Relaxed structures from a DFT study of RuO4 adsorbed on bare InP(110)

They can include metastable forms and reference structures, such as a clean host or a free molecule. Learned potentials proposed many of the starting structures, and made any amorphous part.

A slab (In30O4P30Ru), relaxed in r2SCAN+rVV10 with the first 24 atoms held:
65
Lattice="12.4857 0 0 0 11.7716 0 0 0 26" pbc="T T F"
P 2.082 1.655 5
P 6.243 1.657 5.001
P 10.404 1.655 5
P 2.081 7.543 5.002
P 6.243 7.545 5.001
P 10.405 7.543 5.002
In 0 0.414 5.651
In 4.163 0.413 5.651
In 8.323 0.413 5.651
In 0 6.3 5.651
In 4.162 6.301 5.651
In 8.323 6.301 5.651
In 2.083 2.927 7.23
In 6.243 2.928 7.231
In 10.403 2.927 7.23
In 2.08 8.813 7.234
In 6.243 8.815 7.232
In 10.406 8.813 7.234
P 0 4.403 7.308
P 4.162 4.407 7.311
P 8.323 4.407 7.311
P 0 10.293 7.313
P 4.161 10.292 7.313
P 8.325 10.292 7.313
P 2.077 1.473 9.374
P 6.247 1.473 9.374
P 10.404 1.505 9.405
In 4.162 5.946 9.359
In 8.336 5.901 9.392
In 12.473 5.898 9.389
P 2.059 7.403 9.386
P 6.264 7.405 9.385
P 10.405 7.406 9.387
In 4.162 11.752 9.415
In 8.336 11.761 9.403
In 12.473 11.762 9.403
In 2.097 3.012 11.416
In 6.227 3.012 11.416
P 4.162 4.465 11.388
P 8.339 4.432 11.48
P 12.47 4.432 11.479
P 4.162 10.209 11.463
P 0.015 10.276 11.488
P 8.31 10.275 11.488
In 10.404 2.936 11.554
In 2.086 8.723 11.605
In 6.237 8.723 11.605
In 10.405 8.794 11.561
In 8.482 0.346 13.186
In 12.327 0.346 13.186
In 0.013 6.298 13.191
In 8.31 6.299 13.192
In 4.162 0.15 13.309
In 4.162 6.046 13.383
P 2.026 1.566 13.562
P 6.297 1.566 13.562
P 2.109 7.489 13.827
P 6.215 7.489 13.827
P 10.405 7.543 13.797
P 10.404 1.74 13.867
O 4.162 4.29 14.665
O 2.099 2.431 14.882
O 6.225 2.43 14.883
Ru 4.162 2.635 15.216
O 4.162 0.909 15.41

A slab (In30O4P30Ru), relaxed in r2SCAN+rVV10 with the first 24 atoms held:
65
Lattice="12.4857 0 0 0 11.7716 0 0 0 26" pbc="T T F"
P 2.082 1.655 5
P 6.243 1.657 5.001
P 10.404 1.655 5
P 2.081 7.543 5.002
P 6.243 7.545 5.001
P 10.405 7.543 5.002
In 0 0.414 5.651
In 4.163 0.413 5.651
In 8.323 0.413 5.651
In 0 6.3 5.651
In 4.162 6.301 5.651
In 8.323 6.301 5.651
In 2.083 2.927 7.23
In 6.243 2.928 7.231
In 10.403 2.927 7.23
In 2.08 8.813 7.234
In 6.243 8.815 7.232
In 10.406 8.813 7.234
P 0 4.403 7.308
P 4.162 4.407 7.311
P 8.323 4.407 7.311
P 0 10.293 7.313
P 4.161 10.292 7.313
P 8.325 10.292 7.313
P 2.078 1.409 9.281
P 10.419 1.433 9.345
In 0.02 6.029 9.296
P 6.244 1.483 9.399
In 4.163 5.879 9.413
In 8.293 5.893 9.408
P 2.127 7.442 9.394
P 6.224 7.406 9.409
P 10.364 7.408 9.391
In 4.181 11.733 9.427
In 8.307 11.74 9.429
In 0.004 11.67 9.502
In 10.521 3.179 11.155
In 2.027 2.935 11.281
P 0.094 4.561 11.326
P 4.151 4.364 11.499
P 8.323 4.376 11.49
P 8.364 10.219 11.507
In 6.236 2.881 11.552
In 10.528 8.727 11.613
In 1.965 8.812 11.586
In 6.221 8.804 11.59
P 4.105 10.297 11.552
P 12.444 10.377 11.681
O 11.132 2.065 12.934
In 8.138 0.246 13.225
In 8.406 6.226 13.22
In 4.173 6.285 13.163
In 4.153 0.373 13.301
P 1.761 1.362 13.299
In 0.111 6.036 13.413
P 10.502 7.425 13.838
P 2.113 7.528 13.808
P 6.29 7.479 13.785
P 6.197 1.694 13.861
P 10.128 1.633 14.156
Ru 0.151 2.523 14.27
In 0.294 10.827 14.482
O 9.443 2.829 14.709
O 0.543 4.169 14.655
O 11.351 1.092 15.044

A slab (In30O4P30Ru), relaxed in r2SCAN+rVV10 with the first 24 atoms held:
65
Lattice="12.4857 0 0 0 11.7716 0 0 0 26" pbc="T T F"
P 2.082 1.655 5
P 6.243 1.657 5.001
P 10.404 1.655 5
P 2.081 7.543 5.002
P 6.243 7.545 5.001
P 10.405 7.543 5.002
In 0 0.414 5.651
In 4.163 0.413 5.651
In 8.323 0.413 5.651
In 0 6.3 5.651
In 4.162 6.301 5.651
In 8.323 6.301 5.651
In 2.083 2.927 7.23
In 6.243 2.928 7.231
In 10.403 2.927 7.23
In 2.08 8.813 7.234
In 6.243 8.815 7.232
In 10.406 8.813 7.234
P 0 4.403 7.308
P 4.162 4.407 7.311
P 8.323 4.407 7.311
P 0 10.293 7.313
P 4.161 10.292 7.313
P 8.325 10.292 7.313
In 4.178 0.055 9.39
In 12.443 0.068 9.369
P 2.069 1.529 9.386
P 6.267 1.512 9.374
P 10.368 1.535 9.396
In 8.34 5.822 9.433
In 4.23 5.88 9.39
In 12.434 5.878 9.395
P 2.096 7.308 9.366
P 6.284 7.382 9.402
P 10.378 7.376 9.379
In 8.325 11.761 9.411
In 2.076 9.104 11.133
P 4.179 4.316 11.407
P 12.428 10.358 11.405
P 8.372 4.328 11.532
P 12.448 4.39 11.47
In 6.209 8.844 11.521
In 10.394 8.834 11.489
P 8.308 10.301 11.506
P 4.194 10.403 11.493
In 6.283 2.821 11.587
In 2.038 2.875 11.596
In 10.471 2.752 11.683
In 8.268 6.302 13.085
In 4.577 5.959 13.194
In 12.072 6.111 13.223
O 2.138 8.292 13.201
In 8.424 0.381 13.261
In 4.13 0.369 13.431
In 0.308 11.684 13.611
P 6.308 1.619 13.832
P 2.079 1.761 13.803
P 6.249 7.613 13.817
P 10.248 7.642 13.791
P 10.619 1.412 13.863
P 1.703 7.134 14.242
O 2.844 6.134 14.395
Ru 2.129 9.796 14.614
O 3.457 10.75 15.123
O 1.489 8.095 15.457

A slab (In30O4P30Ru), relaxed in r2SCAN+rVV10 with the first 24 atoms held:
65
Lattice="12.4857 0 0 0 11.7716 0 0 0 26" pbc="T T F"
P 2.082 1.655 5
P 6.243 1.657 5.001
P 10.404 1.655 5
P 2.081 7.543 5.002
P 6.243 7.545 5.001
P 10.405 7.543 5.002
In 0 0.414 5.651
In 4.163 0.413 5.651
In 8.323 0.413 5.651
In 0 6.3 5.651
In 4.162 6.301 5.651
In 8.323 6.301 5.651
In 2.083 2.927 7.23
In 6.243 2.928 7.231
In 10.403 2.927 7.23
In 2.08 8.813 7.234
In 6.243 8.815 7.232
In 10.406 8.813 7.234
P 0 4.403 7.308
P 4.162 4.407 7.311
P 8.323 4.407 7.311
P 0 10.293 7.313
P 4.161 10.292 7.313
P 8.325 10.292 7.313
P 10.396 1.471 9.342
In 0.021 0.011 9.401
In 8.286 0.009 9.396
P 2.089 1.507 9.399
P 6.218 1.504 9.394
In 0.029 5.929 9.373
In 4.17 5.862 9.415
In 8.313 5.9 9.399
P 2.116 7.393 9.38
P 6.233 7.386 9.388
P 10.404 7.391 9.385
In 4.151 11.751 9.411
In 10.443 3.139 11.255
P 0.006 10.239 11.429
In 6.247 2.915 11.545
P 4.157 4.39 11.514
P 8.298 4.433 11.491
P 0.057 4.487 11.456
P 4.155 10.256 11.491
P 8.31 10.266 11.453
In 2.058 2.908 11.561
In 2.075 8.736 11.576
In 6.242 8.749 11.576
In 10.396 8.762 11.571
O 10.893 1.623 12.712
In 4.151 0.394 13.125
In 4.156 6.286 13.197
In 0.283 0.09 13.31
In 8.073 0.176 13.294
In 8.35 6.185 13.361
In 12.439 6.189 13.36
P 2.115 1.678 13.835
P 6.187 1.688 13.826
P 2.066 7.516 13.822
P 6.246 7.519 13.815
P 10.393 7.6 13.79
P 10.457 0.924 14.072
O 8.783 4.576 14.921
O 11.961 4.55 14.881
Ru 10.368 3.921 15.046
O 10.364 1.998 15.238
